Relaxed structures: Sm on Cd2SeTe(001)

The contact is strained to fit the semiconductor's face, in one or more orientations, and the learned potential PET-MAD chose the terminations. DFT then relaxed each cell, with the semiconductor's middle held.

A periodic cell with two interfaces (Cd27Se18Sm33Te16), relaxed in r2SCAN:
94
Lattice="4.5002 4.5008 0 -9.0005 4.5008 0 -0.1812 -1.0204 47.8113" pbc="T T T"
Cd -2.25 2.25 0
Cd 2.25 2.25 0
Cd -2.25 6.751 0
Te -4.5 2.25 1.693
Te 0 2.25 1.693
Te -4.5 6.751 1.693
Cd 0 0 3.385
Cd -4.5 4.501 3.385
Cd 0 4.501 3.385
Se -6.75 4.501 4.854
Se -2.25 4.501 4.854
Se 2.25 4.501 4.854
Cd -2.25 2.25 6.324
Cd 2.25 2.25 6.324
Cd -2.25 6.751 6.324
Te 0.038 2.132 8.012
Te -4.522 2.334 7.988
Te -4.536 6.847 8.051
Cd -0.882 4.521 9.303
Cd -3.667 4.64 9.576
Cd 3.453 4.403 9.808
Cd -2.203 2.33 10.696
Se -7.901 4.328 11.557
Cd 2.187 2.267 11.857
Se -0.184 5.945 11.988
Se -4.49 5.225 12.076
Cd -0.269 3.422 12.736
Sm -1.157 0.409 13.192
Sm -2.587 6.881 13.317
Sm -3.468 3.322 13.862
Te -4.862 7.373 15.424
Te 0.53 1.946 15.488
Te 1.386 5.457 15.605
Te -5.79 3.856 15.653
Se -2.081 4.822 15.718
Sm -1.532 2.681 17.581
Sm 2.081 3.413 17.699
Sm -4.174 5.373 17.67
Sm -7.902 4.415 17.778
Sm -0.615 6.236 17.781
Sm -0.933 0.596 20.604
Sm -3.535 3.285 20.592
Sm 0.027 4.132 20.608
Sm -6.265 5.978 20.602
Sm -2.667 6.874 20.627
Sm -7.82 4.457 23.422
Sm -4.198 5.348 23.423
Sm -1.494 2.602 23.491
Sm 2.054 3.564 23.498
Sm -0.532 6.219 23.454
Sm -5.735 3.799 26.181
Sm -4.897 7.39 26.226
Sm -2.034 4.691 26.298
Sm 0.64 2.056 26.384
Sm -2.947 1.053 26.754
Sm -8.1 4.311 28.924
Sm -4.047 5.274 29
Sm -5.499 2.214 29.201
Sm -1.097 3.035 29.464
Sm 2.395 2.967 29.775
Se -3.086 1.173 30.241
Se -6.096 4.701 31.131
Se -2.038 4.958 31.38
Se 0.536 2.7 32.247
Sm -3.723 7.027 32.228
Sm -4.056 3.086 32.432
Sm -1.507 0.589 32.554
Sm -6.91 5.539 34.111
Sm -0.734 4.466 34.179
Se -6.218 2.786 34.317
Cd -3.755 4.884 34.92
Cd 3.76 3.535 34.993
Cd -2.75 1.888 35.149
Te -0.154 1.511 36.509
Te -0.313 5.648 37.066
Te -5.311 5.816 37.067
Cd -9.104 3.697 38.444
Cd -4.662 3.488 38.613
Cd -0.045 3.454 38.717
Se -6.966 3.5 40.01
Se -2.404 3.469 40.017
Se 2.212 3.5 40.055
Cd -2.431 1.23 41.487
Cd -6.932 5.731 41.487
Cd -2.431 5.731 41.487
Te -0.181 1.23 43.18
Te -4.681 5.731 43.18
Te -0.181 5.731 43.18
Cd -4.681 3.48 44.872
Cd -0.181 3.48 44.872
Cd -4.681 7.981 44.872
Se -6.932 3.48 46.341
Se -2.431 3.48 46.341
Se 2.069 3.48 46.341

A periodic cell with two interfaces (Cd45Se28Sm60Te25), relaxed in r2SCAN:
158
Lattice="4.5002 4.5008 0 -13.5007 9.0015 0 -7.6115 2.002 48.3792" pbc="T T T"
Cd -2.25 2.25 0
Cd 2.25 2.25 0
Cd -6.75 6.751 0
Cd -2.25 6.751 0
Cd -6.75 11.252 0
Te 0 2.25 1.693
Te -9 6.751 1.693
Te -4.5 6.751 1.693
Te 0 6.751 1.693
Te -9 11.252 1.693
Cd -4.5 4.501 3.385
Cd 0 4.501 3.385
Cd -13.501 9.002 3.385
Cd -9.001 9.002 3.385
Cd -4.5 9.002 3.385
Se -6.75 4.501 4.854
Se -2.25 4.501 4.854
Se 2.25 4.501 4.854
Se -11.251 9.002 4.854
Se -6.75 9.002 4.854
Cd -2.25 2.25 6.324
Cd -6.75 6.751 6.324
Cd -2.25 6.751 6.324
Cd -11.251 11.252 6.324
Cd -6.75 11.252 6.324
Te -0.014 2.14 7.931
Te -8.994 6.468 7.949
Te -4.485 6.703 8.014
Te -0.001 6.765 8.145
Te -9.01 11.321 8.067
Cd -8.258 8.767 9.205
Cd 0.644 4.254 9.709
Cd -5.438 8.805 9.671
Cd -14.455 9.072 9.738
Cd -3.842 4.54 9.845
Cd -1.648 6.102 10.629
Cd -7.274 10.72 10.935
Se -6.059 4.807 11.251
Se -11.091 10.607 11.446
Cd -0.25 2.197 11.762
Se -8.817 7.923 12
Se -3.998 2.199 12.34
Se -4.559 8.466 12.262
Cd -12.754 8.496 12.352
Sm -11.456 13.394 12.575
Sm -6.5 6.756 13.163
Sm -2.118 4.136 13.279
Sm -1.966 7.717 13.633
Sm -10.172 6.185 13.727
Sm -9.512 10.226 13.672
Cd -14.124 10.759 14.947
Te -4.39 5.311 15.113
Se -0.743 5.729 15.402
Te -11.476 8.411 15.393
Te -11.136 12.27 15.43
Te -7.385 8.899 15.516
Te -8.084 5.108 15.627
Sm -3.775 2.841 17.32
Sm -0.226 3.796 17.483
Sm -2.678 6.306 17.625
Sm -9.051 7.582 17.733
Sm -11.439 10.311 17.84
Sm -7.987 11.15 17.783
Sm -6.144 5.252 17.919
Sm -5.421 8.671 17.924
Sm -14.812 9.411 17.891
Sm -0.683 5.893 20.527
Sm -1.781 2.464 20.588
Sm -4.213 4.799 20.59
Sm -6.876 7.354 20.711
Sm -3.342 8.267 20.713
Sm -12.797 8.79 20.72
Sm -9.276 9.793 20.737
Sm -11.805 12.324 20.662
Sm -10.276 6.361 20.763
Sm -6.284 5.35 23.539
Sm -13.809 12.701 23.538
Sm -3.808 2.756 23.561
Sm -2.809 6.258 23.577
Sm -14.852 9.214 23.62
Sm -12.249 6.8 23.694
Sm -5.396 8.846 23.744
Sm -11.285 10.308 23.713
Sm -8.817 7.783 23.843
Sm -7.764 3.896 26.352
Sm -0.74 5.693 26.365
Sm -4.333 4.748 26.488
Sm -12.745 8.844 26.498
Sm -15.181 11.269 26.569
Sm -6.803 7.254 26.66
Sm -9.103 10.004 26.653
Sm -11.788 12.293 26.739
Sm -10.173 6.595 26.921
Se -8.664 8.277 28.969
Sm -2.787 6.422 29.072
Sm -3.823 2.622 29.326
Sm -5.506 8.488 29.369
Sm -14.621 9.082 29.619
Sm -13.928 12.806 29.681
Sm -6.318 5.005 29.821
Sm -12.163 6.457 29.868
Sm -11.069 9.983 29.865
Se -2.998 4.636 31.367
Sm -8.809 6.983 31.47
Se -16.758 9.774 31.639
Se -13.29 10.773 31.616
Sm -5.65 2.241 32.439
Sm -4.577 7.035 32.37
Cd -6.711 9.429 32.406
Se -6.906 5.013 32.811
Sm -12.359 8.209 32.756
Cd -9.516 10.052 32.896
Sm -15.625 11.804 33.408
Sm -11.733 12.167 33.634
Se -9.916 7.483 34.094
Se -4.493 2.968 35.037
Te -13.888 9.749 34.958
Te -5.433 8.314 35.084
Cd -13.961 13.631 35.286
Sm -7.784 6.292 35.487
Cd -12.629 6.37 35.646
Sm -2.774 6.794 35.728
Sm -11.031 9.161 36.194
Te -11.905 12.199 36.973
Cd -15.99 12.969 37.182
Te -8.432 8.508 37.613
Te -6.787 4.445 37.737
Sm -14.473 9.986 37.974
Cd -12.124 7.188 38.555
Cd -3.369 6.155 38.822
Cd -17.303 11.313 38.92
Cd -11.655 10.05 39.365
Cd -7.763 6.452 39.526
Se -10.13 6.487 40.581
Se -5.367 6.529 40.629
Se -19.193 10.969 40.649
Se -14.162 10.982 40.58
Se -9.565 11.063 40.558
Cd -9.862 4.252 42.055
Cd -5.361 4.252 42.055
Cd -14.362 8.753 42.055
Cd -9.862 8.753 42.055
Cd -14.362 13.254 42.055
Te -7.612 4.252 43.748
Te -16.612 8.753 43.748
Te -12.112 8.753 43.748
Te -7.612 8.753 43.748
Te -16.612 13.254 43.748
Cd -12.112 6.503 45.44
Cd -7.612 6.503 45.44
Cd -3.111 6.503 45.44
Cd -16.612 11.003 45.44
Cd -12.112 11.003 45.44
Se -9.862 6.503 46.909
Se -5.361 6.503 46.909
Se -18.862 11.003 46.909
Se -14.362 11.003 46.909
Se -9.862 11.004 46.909
